Relaxed structures from a DFT study of Ga2O3 (C2/m); β-gallia-type structure, axes b < c < a, β = 104°, in uniaxial strain normal to (001)

They can include metastable forms, forms that only their symmetry keeps from distorting, and reference structures, such as a clean host or a free molecule. Many lattices were held, and may come from another functional.

The crystal (Ga2O3), relaxed in r2SCAN with its uniaxial tensile strain held at 1.2% and no other strain:
{"group": "C2/m", "cell": {"a": 12.273, "b": 3.045, "c": 5.886, "beta": 103.71}, "sites": [["Ga", "4i", 0.0917, 0, 0.7966], ["Ga", "4i", 0.1583, 0.5, 0.3151], ["O", "4i", 0.0046, 0.5, 0.7441], ["O", "4i", 0.1639, 0, 0.1101], ["O", "4i", 0.1734, 0, 0.5637]]}

The crystal (Ga2O3), relaxed in r2SCAN with its uniaxial tensile strain held at 3% and no other strain:
{"group": "C2/m", "cell": {"a": 12.273, "b": 3.045, "c": 5.986, "beta": 103.56}, "sites": [["Ga", "4i", 0.0932, 0, 0.2999], ["Ga", "4i", 0.1579, 0.5, 0.8168], ["O", "4i", 0.0057, 0.5, 0.245], ["O", "4i", 0.1631, 0, 0.6117], ["O", "4i", 0.1735, 0, 0.0649]]}

The crystal (Ga2O3), relaxed in r2SCAN with its uniaxial tensile strain held at 6% and no other strain:
{"group": "C2/m", "cell": {"a": 12.273, "b": 3.045, "c": 6.157, "beta": 103.41}, "sites": [["Ga", "4i", 0.0951, 0, 0.8029], ["Ga", "4i", 0.1576, 0.5, 0.3176], ["O", "4i", 0.0071, 0.5, 0.7461], ["O", "4i", 0.1619, 0, 0.1127], ["O", "4i", 0.1736, 0, 0.566]]}

The crystal (Ga2O3), relaxed in r2SCAN with its uniaxial tensile strain held at 9% and no other strain:
{"group": "C2/m", "cell": {"a": 12.273, "b": 3.045, "c": 6.327, "beta": 103.23}, "sites": [["Ga", "4i", 0.0965, 0, 0.8058], ["Ga", "4i", 0.1578, 0.5, 0.3172], ["O", "4i", 0.008, 0.5, 0.7475], ["O", "4i", 0.161, 0, 0.1133], ["O", "4i", 0.1741, 0, 0.5688]]}

The crystal (Ga2O3), relaxed in r2SCAN with its uniaxial tensile strain held at 12% and no other strain:
{"group": "C2/m", "cell": {"a": 12.273, "b": 3.045, "c": 6.52, "beta": 103.92}, "sites": [["Ga", "4i", 0.0878, 0, 0.7857], ["Ga", "4i", 0.1623, 0.5, 0.2731], ["O", "4i", 0.0035, 0.5, 0.2677], ["O", "4i", 0.151, 0, 0.0854], ["O", "4i", 0.1828, 0, 0.6008]]}

The crystal (Ga2O3), relaxed in r2SCAN with its uniaxial tensile strain held at 7.5% and no other strain:
{"group": "C2/m", "cell": {"a": 12.273, "b": 3.045, "c": 6.242, "beta": 103.32}, "sites": [["Ga", "4i", 0.0958, 0, 0.8045], ["Ga", "4i", 0.1577, 0.5, 0.3173], ["O", "4i", 0.0075, 0.5, 0.7468], ["O", "4i", 0.1614, 0, 0.113], ["O", "4i", 0.174, 0, 0.5678]]}

The crystal (Ga2O3), relaxed in r2SCAN with its uniaxial tensile strain held at 10.5% and no other strain:
{"group": "C2/m", "cell": {"a": 12.273, "b": 3.045, "c": 6.414, "beta": 103.26}, "sites": [["Ga", "4i", 0.0964, 0, 0.8055], ["Ga", "4i", 0.1586, 0.5, 0.3137], ["O", "4i", 0.0075, 0.5, 0.7474], ["O", "4i", 0.1601, 0, 0.1117], ["O", "4i", 0.1753, 0, 0.5725]]}

The crystal (Ga2O3), relaxed in r2SCAN with its uniaxial tensile strain held at 11.62% and no other strain:
{"group": "C2/m", "cell": {"a": 12.273, "b": 3.045, "c": 6.483, "beta": 103.38}, "sites": [["Ga", "4i", 0.0947, 0, 0.8016], ["Ga", "4i", 0.1598, 0.5, 0.3048], ["O", "4i", 0.0052, 0.5, 0.7443], ["O", "4i", 0.1578, 0, 0.1062], ["O", "4i", 0.1774, 0, 0.58]]}

The crystal (Ga2O3), relaxed in r2SCAN with its uniaxial tensile strain held at 11.25% and no other strain:
{"group": "C2/m", "cell": {"a": 12.273, "b": 3.045, "c": 6.46, "beta": 103.33}, "sites": [["Ga", "4i", 0.0955, 0, 0.8033], ["Ga", "4i", 0.1594, 0.5, 0.3086], ["O", "4i", 0.0062, 0.5, 0.7457], ["O", "4i", 0.1588, 0, 0.1087], ["O", "4i", 0.1765, 0, 0.5768]]}

The crystal (Ga2O3), relaxed in PBEsol with its uniaxial tensile strain held at 1.2% and no other strain:
{"group": "C2/m", "cell": {"a": 12.291, "b": 3.052, "c": 5.883, "beta": 103.62}, "sites": [["Ga", "4i", 0.0916, 0, 0.7973], ["Ga", "4i", 0.1584, 0.5, 0.3154], ["O", "4i", 0.0045, 0.5, 0.7444], ["O", "4i", 0.1648, 0, 0.1107], ["O", "4i", 0.1733, 0, 0.5632]]}

The crystal (Ga2O3), relaxed in PBEsol with its uniaxial tensile strain held at 3% and no other strain:
{"group": "C2/m", "cell": {"a": 12.291, "b": 3.052, "c": 5.985, "beta": 103.49}, "sites": [["Ga", "4i", 0.0932, 0, 0.8001], ["Ga", "4i", 0.1578, 0.5, 0.3167], ["O", "4i", 0.0057, 0.5, 0.7451], ["O", "4i", 0.1639, 0, 0.112], ["O", "4i", 0.1734, 0, 0.5641]]}

The crystal (Ga2O3), relaxed in PBEsol with its uniaxial tensile strain held at 6% and no other strain:
{"group": "C2/m", "cell": {"a": 12.291, "b": 3.052, "c": 6.154, "beta": 103.3}, "sites": [["Ga", "4i", 0.0951, 0, 0.8039], ["Ga", "4i", 0.1575, 0.5, 0.3178], ["O", "4i", 0.0072, 0.5, 0.7465], ["O", "4i", 0.1626, 0, 0.1135], ["O", "4i", 0.1737, 0, 0.5661]]}

The crystal (Ga2O3), relaxed in PBEsol with its uniaxial tensile strain held at 9% and no other strain:
{"group": "C2/m", "cell": {"a": 12.291, "b": 3.052, "c": 6.324, "beta": 103.13}, "sites": [["Ga", "4i", 0.0963, 0, 0.8066], ["Ga", "4i", 0.158, 0.5, 0.3177], ["O", "4i", 0.008, 0.5, 0.748], ["O", "4i", 0.1616, 0, 0.1137], ["O", "4i", 0.1741, 0, 0.5681]]}

The crystal (Ga2O3), relaxed in PBEsol with its uniaxial tensile strain held at 15% and no other strain:
{"group": "C2/m", "cell": {"a": 12.291, "b": 3.052, "c": 6.704, "beta": 104.27}, "sites": [["Ga", "4i", 0.0803, 0, 0.2714], ["Ga", "4i", 0.163, 0.5, 0.7358], ["O", "4i", 0.0128, 0.5, 0.7789], ["O", "4i", 0.1426, 0, 0.5618], ["O", "4i", 0.1884, 0, 0.1264]]}

The crystal (Ga2O3), relaxed in PBEsol with its uniaxial tensile strain held at 13.5% and no other strain:
{"group": "C2/m", "cell": {"a": 12.291, "b": 3.052, "c": 6.614, "beta": 104.16}, "sites": [["Ga", "4i", 0.0831, 0, 0.2761], ["Ga", "4i", 0.1631, 0.5, 0.75], ["O", "4i", 0.0094, 0.5, 0.7754], ["O", "4i", 0.1464, 0, 0.5706], ["O", "4i", 0.1862, 0, 0.1152]]}

The crystal (Ga2O3), relaxed in PBEsol with its uniaxial tensile strain held at 12.75% and no other strain:
{"group": "C2/m", "cell": {"a": 12.291, "b": 3.052, "c": 6.563, "beta": 103.93}, "sites": [["Ga", "4i", 0.0858, 0, 0.2816], ["Ga", "4i", 0.1627, 0.5, 0.763], ["O", "4i", 0.006, 0.5, 0.7709], ["O", "4i", 0.1496, 0, 0.579], ["O", "4i", 0.1844, 0, 0.1066]]}

The crystal (Ga2O3), relaxed in PBEsol with its uniaxial tensile strain held at 12.37% and no other strain:
{"group": "C2/m", "cell": {"a": 12.291, "b": 3.052, "c": 6.524, "beta": 103.31}, "sites": [["Ga", "4i", 0.0945, 0, 0.3011], ["Ga", "4i", 0.1604, 0.5, 0.8017], ["O", "4i", 0.0047, 0.5, 0.2443], ["O", "4i", 0.1582, 0, 0.6051], ["O", "4i", 0.178, 0, 0.0819]]}

The crystal (Ga2O3), relaxed in PBEsol with its uniaxial tensile strain held at 12% and no other strain:
{"group": "C2/m", "cell": {"a": 12.291, "b": 3.052, "c": 6.501, "beta": 103.24}, "sites": [["Ga", "4i", 0.0957, 0, 0.3045], ["Ga", "4i", 0.1596, 0.5, 0.8085], ["O", "4i", 0.0064, 0.5, 0.2463], ["O", "4i", 0.1593, 0, 0.6091], ["O", "4i", 0.1766, 0, 0.0771]]}

The crystal (Ga2O3), relaxed in PBEsol with its uniaxial tensile strain held at 11.12% and no other strain:
{"group": "C2/m", "cell": {"a": 12.291, "b": 3.052, "c": 6.448, "beta": 103.18}, "sites": [["Ga", "4i", 0.0967, 0, 0.8069], ["Ga", "4i", 0.1587, 0.5, 0.3145], ["O", "4i", 0.0079, 0.5, 0.7482], ["O", "4i", 0.1607, 0, 0.1128], ["O", "4i", 0.1751, 0, 0.5719]]}

The crystal (Ga2O3), relaxed in PBEsol with its uniaxial tensile strain held at 11.68% and no other strain:
{"group": "C2/m", "cell": {"a": 12.291, "b": 3.052, "c": 6.482, "beta": 103.21}, "sites": [["Ga", "4i", 0.0961, 0, 0.3053], ["Ga", "4i", 0.1593, 0.5, 0.8105], ["O", "4i", 0.0069, 0.5, 0.247], ["O", "4i", 0.1599, 0, 0.6104], ["O", "4i", 0.1761, 0, 0.0753]]}

The crystal (Ga2O3), relaxed in RPBE with its uniaxial tensile strain held at 1.2% and no other strain:
{"group": "C2/m", "cell": {"a": 12.606, "b": 3.111, "c": 6.0, "beta": 103.58}, "sites": [["Ga", "4i", 0.0905, 0, 0.7964], ["Ga", "4i", 0.158, 0.5, 0.3149], ["O", "4i", 0.0049, 0.5, 0.7433], ["O", "4i", 0.1619, 0, 0.1101], ["O", "4i", 0.1741, 0, 0.5661]]}

The crystal (Ga2O3), relaxed in RPBE with its uniaxial tensile strain held at 3% and no other strain:
{"group": "C2/m", "cell": {"a": 12.606, "b": 3.111, "c": 6.103, "beta": 103.45}, "sites": [["Ga", "4i", 0.0917, 0, 0.799], ["Ga", "4i", 0.1577, 0.5, 0.3158], ["O", "4i", 0.006, 0.5, 0.7438], ["O", "4i", 0.161, 0, 0.1112], ["O", "4i", 0.1742, 0, 0.567]]}

The crystal (Ga2O3), relaxed in RPBE with its uniaxial tensile strain held at 6% and no other strain:
{"group": "C2/m", "cell": {"a": 12.606, "b": 3.111, "c": 6.277, "beta": 103.31}, "sites": [["Ga", "4i", 0.0934, 0, 0.302], ["Ga", "4i", 0.1579, 0.5, 0.8156], ["O", "4i", 0.0072, 0.5, 0.2452], ["O", "4i", 0.1601, 0, 0.612], ["O", "4i", 0.1745, 0, 0.0687]]}

The crystal (Ga2O3), relaxed in RPBE with its uniaxial tensile strain held at 9% and no other strain:
{"group": "C2/m", "cell": {"a": 12.606, "b": 3.111, "c": 6.453, "beta": 103.23}, "sites": [["Ga", "4i", 0.0938, 0, 0.8027], ["Ga", "4i", 0.1594, 0.5, 0.3117], ["O", "4i", 0.0072, 0.5, 0.7458], ["O", "4i", 0.159, 0, 0.111], ["O", "4i", 0.1758, 0, 0.5736]]}

The crystal (Ga2O3), relaxed in RPBE with its uniaxial tensile strain held at 12% and no other strain:
{"group": "C2/m", "cell": {"a": 12.606, "b": 3.111, "c": 6.659, "beta": 104.22}, "sites": [["Ga", "4i", 0.082, 0, 0.2745], ["Ga", "4i", 0.1635, 0.5, 0.7485], ["O", "4i", 0.0094, 0.5, 0.775], ["O", "4i", 0.1458, 0, 0.5711], ["O", "4i", 0.1866, 0, 0.1183]]}

The crystal (Ga2O3), relaxed in RPBE with its uniaxial tensile strain held at 7.5% and no other strain:
{"group": "C2/m", "cell": {"a": 12.606, "b": 3.111, "c": 6.365, "beta": 103.27}, "sites": [["Ga", "4i", 0.0936, 0, 0.8023], ["Ga", "4i", 0.1586, 0.5, 0.3136], ["O", "4i", 0.0072, 0.5, 0.7454], ["O", "4i", 0.1594, 0, 0.1114], ["O", "4i", 0.1752, 0, 0.5713]]}

The crystal (Ga2O3), relaxed in RPBE with its uniaxial tensile strain held at 10.5% and no other strain:
{"group": "C2/m", "cell": {"a": 12.606, "b": 3.111, "c": 6.555, "beta": 103.71}, "sites": [["Ga", "4i", 0.0879, 0, 0.787], ["Ga", "4i", 0.1624, 0.5, 0.2788], ["O", "4i", 0.0015, 0.5, 0.2655], ["O", "4i", 0.1525, 0, 0.0906], ["O", "4i", 0.1822, 0, 0.5972]]}

The crystal (Ga2O3), relaxed in RPBE with its uniaxial tensile strain held at 10.13% and no other strain:
{"group": "C2/m", "cell": {"a": 12.606, "b": 3.111, "c": 6.524, "beta": 103.4}, "sites": [["Ga", "4i", 0.0923, 0, 0.7983], ["Ga", "4i", 0.1604, 0.5, 0.3018], ["O", "4i", 0.0047, 0.5, 0.7422], ["O", "4i", 0.1565, 0, 0.105], ["O", "4i", 0.1782, 0, 0.5818]]}

The crystal (Ga2O3), relaxed in RPBE with its uniaxial tensile strain held at 9.75% and no other strain:
{"group": "C2/m", "cell": {"a": 12.606, "b": 3.111, "c": 6.5, "beta": 103.33}, "sites": [["Ga", "4i", 0.0929, 0, 0.8001], ["Ga", "4i", 0.16, 0.5, 0.3059], ["O", "4i", 0.0057, 0.5, 0.7435], ["O", "4i", 0.1573, 0, 0.1074], ["O", "4i", 0.1773, 0, 0.5786]]}
